Relaxed structures from a DFT study of the reaction GaMe3 → GaMe2* + Me* (dissociative adsorption) on bare Rh(111)

They can include metastable forms and reference structures, such as a clean host or a free molecule. Learned potentials proposed many of the starting structures, and made any amorphous part.

A slab (C3GaH9Rh64, net moment 1.8 μB), relaxed in r2SCAN+rVV10 with the first 32 atoms held:
77
Lattice="10.7142 0 0 -5.3571 9.2788 0 0 0 25" pbc="T T F"
Rh 0 1.546 6
Rh 2.679 1.546 6
Rh 5.357 1.546 6
Rh 8.036 1.546 6
Rh -1.339 3.866 6
Rh 1.339 3.866 6
Rh 4.018 3.866 6
Rh 6.696 3.866 6
Rh -2.679 6.186 6
Rh 0 6.186 6
Rh 2.679 6.186 6
Rh 5.357 6.186 6
Rh -4.018 8.506 6
Rh -1.339 8.506 6
Rh 1.339 8.506 6
Rh 4.018 8.506 6
Rh 1.339 0.773 8.187
Rh 4.018 0.773 8.187
Rh 6.696 0.773 8.187
Rh 9.375 0.773 8.187
Rh 0 3.093 8.187
Rh 2.679 3.093 8.187
Rh 5.357 3.093 8.187
Rh 8.036 3.093 8.187
Rh -1.339 5.413 8.187
Rh 1.339 5.413 8.187
Rh 4.018 5.413 8.187
Rh 6.696 5.413 8.187
Rh -2.679 7.732 8.187
Rh 0 7.732 8.187
Rh 2.679 7.732 8.187
Rh 5.357 7.732 8.187
Rh 2.685 0.001 10.331
Rh 5.35 0.024 10.35
Rh 8.034 0.003 10.334
Rh 10.713 -0.001 10.335
Rh 1.344 2.325 10.332
Rh 6.684 2.324 10.34
Rh 0.011 4.634 10.339
Rh 5.355 4.627 10.341
Rh 8.032 4.637 10.335
Rh -1.339 6.971 10.339
Rh 1.346 6.963 10.337
Rh 4.019 6.956 10.334
Rh 4.025 2.324 10.385
Rh 9.365 2.311 10.366
Rh 2.696 4.622 10.35
Rh 6.684 6.955 10.367
Rh 0.005 1.546 12.496
Rh 2.642 1.526 12.489
Rh 8.056 1.559 12.546
Rh -1.315 3.883 12.495
Rh 1.331 3.868 12.504
Rh 6.744 3.894 12.471
Rh -2.652 6.199 12.495
Rh 0 6.186 12.492
Rh 2.644 6.2 12.473
Rh 5.379 6.197 12.547
Rh -4.016 8.51 12.496
Rh -1.341 8.499 12.504
Rh 1.334 8.47 12.474
Rh 4.024 8.509 12.482
Rh 5.429 1.536 12.691
Rh 4.044 3.935 12.689
H 7.833 1.41 14.378
C 6.678 1.502 14.407
C 4.625 5.037 14.407
H 5.141 6.076 14.378
Ga 3.761 2.173 14.47
H 6.414 0.622 15.001
H 6.547 2.408 15.006
H 5.329 4.465 15.018
H 3.727 5.265 14.99
C 3.794 2.202 16.417
H 3.713 1.183 16.796
H 4.718 2.647 16.786
H 2.948 2.784 16.785

A slab (C3GaH9Rh64, net moment 1.8 μB), relaxed in r2SCAN+rVV10 with the first 32 atoms held:
77
Lattice="10.7142 0 0 -5.3571 9.2788 0 0 0 25" pbc="T T F"
Rh 0 1.546 6
Rh 2.679 1.546 6
Rh 5.357 1.546 6
Rh 8.036 1.546 6
Rh -1.339 3.866 6
Rh 1.339 3.866 6
Rh 4.018 3.866 6
Rh 6.696 3.866 6
Rh -2.679 6.186 6
Rh 0 6.186 6
Rh 2.679 6.186 6
Rh 5.357 6.186 6
Rh -4.018 8.506 6
Rh -1.339 8.506 6
Rh 1.339 8.506 6
Rh 4.018 8.506 6
Rh 1.339 0.773 8.187
Rh 4.018 0.773 8.187
Rh 6.696 0.773 8.187
Rh 9.375 0.773 8.187
Rh 0 3.093 8.187
Rh 2.679 3.093 8.187
Rh 5.357 3.093 8.187
Rh 8.036 3.093 8.187
Rh -1.339 5.413 8.187
Rh 1.339 5.413 8.187
Rh 4.018 5.413 8.187
Rh 6.696 5.413 8.187
Rh -2.679 7.732 8.187
Rh 0 7.732 8.187
Rh 2.679 7.732 8.187
Rh 5.357 7.732 8.187
Rh 0.001 -0.001 10.335
Rh 2.68 0.003 10.333
Rh 8.029 0.001 10.331
Rh 4.03 2.324 10.34
Rh 9.371 2.325 10.331
Rh -0.011 4.634 10.339
Rh 2.682 4.637 10.335
Rh 5.359 4.626 10.34
Rh -1.346 6.963 10.337
Rh 1.338 6.971 10.339
Rh 6.694 6.957 10.334
Rh 5.364 0.024 10.35
Rh 1.35 2.311 10.367
Rh 6.689 2.324 10.386
Rh 8.018 4.621 10.351
Rh 4.03 6.954 10.366
Rh -0.005 1.546 12.496
Rh 8.073 1.524 12.489
Rh 2.658 1.56 12.547
Rh -1.332 3.868 12.504
Rh 1.315 3.883 12.495
Rh 3.969 3.895 12.47
Rh -2.645 6.201 12.473
Rh 0 6.186 12.492
Rh 2.653 6.199 12.494
Rh 5.335 6.199 12.549
Rh -4.023 8.509 12.482
Rh -1.333 8.469 12.473
Rh 1.342 8.498 12.504
Rh 4.017 8.51 12.496
Rh 5.284 1.535 12.689
Rh 6.67 3.934 12.69
H 2.884 1.412 14.378
C 4.042 1.484 14.408
C 6.076 5.028 14.408
H 5.574 6.074 14.38
Ga 6.949 2.169 14.468
H 4.292 0.592 14.989
H 4.185 2.379 15.021
H 5.358 4.459 15.006
H 6.97 5.243 15.001
C 6.911 2.169 16.415
H 6.766 1.149 16.773
H 7.862 2.544 16.794
H 6.105 2.798 16.794

A slab (C3GaH9Rh64, net moment 1.9 μB), relaxed in r2SCAN+rVV10 with the first 32 atoms held:
77
Lattice="10.7142 0 0 -5.3571 9.2788 0 0 0 25" pbc="T T F"
Rh 0 1.546 6
Rh 2.679 1.546 6
Rh 5.357 1.546 6
Rh 8.036 1.546 6
Rh -1.339 3.866 6
Rh 1.339 3.866 6
Rh 4.018 3.866 6
Rh 6.696 3.866 6
Rh -2.679 6.186 6
Rh 0 6.186 6
Rh 2.679 6.186 6
Rh 5.357 6.186 6
Rh -4.018 8.506 6
Rh -1.339 8.506 6
Rh 1.339 8.506 6
Rh 4.018 8.506 6
Rh 1.339 0.773 8.187
Rh 4.018 0.773 8.187
Rh 6.696 0.773 8.187
Rh 9.375 0.773 8.187
Rh 0 3.093 8.187
Rh 2.679 3.093 8.187
Rh 5.357 3.093 8.187
Rh 8.036 3.093 8.187
Rh -1.339 5.413 8.187
Rh 1.339 5.413 8.187
Rh 4.018 5.413 8.187
Rh 6.696 5.413 8.187
Rh -2.679 7.732 8.187
Rh 0 7.732 8.187
Rh 2.679 7.732 8.187
Rh 5.357 7.732 8.187
Rh 0 0.001 10.333
Rh 2.684 0.011 10.336
Rh 5.357 -0.001 10.326
Rh 8.03 0.011 10.337
Rh 1.349 2.321 10.335
Rh 9.366 2.321 10.335
Rh 0 4.641 10.337
Rh 2.684 4.635 10.338
Rh 8.03 4.635 10.338
Rh 4.022 6.952 10.337
Rh 6.692 6.953 10.337
Rh 4.024 2.344 10.362
Rh 6.69 2.344 10.362
Rh 5.357 4.627 10.369
Rh -1.351 6.959 10.363
Rh 1.351 6.959 10.363
Rh 0 1.543 12.492
Rh 2.671 1.549 12.51
Rh 5.358 1.519 12.484
Rh 8.044 1.549 12.51
Rh -1.311 3.845 12.48
Rh 1.311 3.845 12.48
Rh -2.658 6.193 12.545
Rh 0 6.198 12.489
Rh 2.658 6.194 12.547
Rh 5.357 6.244 12.461
Rh -4.017 8.534 12.489
Rh -1.339 8.515 12.491
Rh 1.339 8.515 12.491
Rh 4.017 8.534 12.489
Rh 3.975 3.919 12.701
Rh 6.738 3.919 12.703
C 3.348 5.01 14.408
C 7.361 5.015 14.408
H -2.703 5.976 14.378
H 2.707 5.979 14.379
Ga 5.353 2.779 14.485
H 2.701 4.352 14.997
H 7.997 4.354 15.005
H 4.199 5.336 15.012
H 6.508 5.351 15.005
C 5.338 2.818 16.431
H 6.157 2.207 16.813
H 4.394 2.409 16.793
H 5.451 3.837 16.803
